Relaxed structures from a DFT study of these cases:
- the reaction MeSO3H → O3SMe* + H* (by O-H scission; MeSO3H = methanesulfonic acid) on amorphous Al2O3 with 7.2 OH per nm²
- the reaction OH* + MeSO3H → O3SMe* + H2O (MeSO3H = methanesulfonic acid) on amorphous Al2O3 with 7.2 OH per nm²
- methanesulfonic acid adsorbed on amorphous Al2O3 with 7.2 OH per nm²

They can include metastable forms and reference structures, such as a clean host or a free molecule. Learned potentials proposed many of the starting structures, and made any amorphous part.

A slab (Al36CH18O64S), relaxed in r2SCAN+rVV10 with the first 52 atoms held:
120
Lattice="10.3634 0 0 -0.0736 10.699 0 0 0 30" pbc="T T F"
H 0.559 4.656 6
H 9.607 0.713 6.199
H 5.632 10.403 6.731
O 0.467 5.129 6.829
O 9.748 10.666 6.761
H 9.216 6.821 7.071
O 5.081 10.394 7.52
H 5.85 3.325 7.611
H 1.074 0.032 7.696
O 8.667 6.339 7.703
O 9.895 2.857 7.856
O 7.309 9.059 7.923
O 7.394 1.112 8.008
O 5.21 2.731 8.013
O 2.407 3.369 8.13
Al 9.449 4.684 8.081
Al 1.776 5.05 8.104
O 2.843 6.349 8.106
Al 8.641 10.293 8.097
O 1.708 0.529 8.281
Al 1.059 2.227 8.485
Al 5.694 1.061 8.626
O 7.882 4.029 8.639
O 9.609 8.793 8.656
Al 8.473 2.212 8.85
Al 5.698 9.097 8.78
Al 8.071 7.672 8.858
O 3.776 9.044 9.201
Al 3.864 3.176 9.336
O 0.419 4.942 9.326
O 9.387 0.712 9.424
Al 3.141 7.388 9.432
O 4.031 1.361 9.509
O 6.329 7.542 9.528
Al 2.936 10.63 9.5
O 5.972 10.427 9.972
Al 6.879 4.149 10.114
O 0.801 2.328 10.245
O 5.134 4.168 10.174
Al 10.305 8.272 10.16
O 1.593 7.613 10.329
O 9.011 7.104 10.36
O 7.605 2.534 10.503
O 2.728 4.054 10.619
Al 0.226 0.58 10.739
O 4.096 6.629 10.674
Al 0.954 4.024 10.781
O 1.936 10.629 10.955
O 7.274 5.504 11.122
Al 5.875 6.843 11.183
O 9.971 9.604 11.252
Al 4.009 4.947 11.604
Al 5.895 10.128 11.645
Al 8.893 5.938 11.7
O 10.046 4.54 11.951
Al 8.026 1.813 12.083
Al 1.983 7.272 12.087
O 9.753 1.328 12.217
O 6.364 8.443 12.185
O 4.394 10.533 12.501
O 6.916 0.546 12.566
O 2.465 5.649 12.56
O 5.237 5.959 12.618
O 0.251 7.413 12.66
Al 2.554 10.38 12.696
O 4.511 3.558 12.761
Al 10.085 9.118 12.898
O 2.73 8.529 13.071
O 7.649 3.108 13.204
O 2.295 1.426 13.3
O 8.595 5.916 13.512
O 0.877 10.21 13.534
Al 0.416 1.189 13.711
Al 3.474 2.585 13.816
Al 6.006 3.325 13.768
Al 9.654 4.357 13.799
Al 7.047 8.496 13.862
O 8.797 8.618 13.958
Al 5.297 0.214 14.07
Al 2.25 5.373 14.306
Al 5.11 6.137 14.321
O 0.272 2.9 14.355
O 5.056 1.91 14.496
O 0.525 5.494 14.529
Al 9.946 7.031 14.465
H 1.226 3.252 14.659
O 2.595 3.744 14.768
O 6.476 7.136 14.8
O 6.589 9.976 14.775
O 9.414 0.883 14.942
O 6.031 4.702 14.916
O 3.483 6.57 14.863
O 3.819 10.001 14.908
Al 2.818 8.347 14.976
Al 7.622 5.632 15.093
O 0.958 8.016 15.171
O 8.639 4.137 15.367
Al 8.025 10.615 15.639
Al 9.119 2.488 15.772
H 3.738 10.357 15.82
O 8.835 6.733 15.943
H 0.913 8.189 16.125
O 7.595 1.544 16.329
H 8.554 7.584 16.343
O 2.015 1.444 16.653
O 2.776 8.449 16.739
H 6.8 1.774 16.813
H 4.192 3.283 16.785
O 8.437 9.385 16.786
H 1.062 1.899 16.963
O 10.212 2.448 17.171
O 4.142 0.559 17.328
H 3.376 8.944 17.294
H 8.981 9.599 17.545
S 3.077 1.446 17.768
C 3.741 3.086 17.755
H 10.258 3.2 17.763
H 2.938 3.795 17.945
H 4.476 3.133 18.558
O 2.481 1.209 19.047
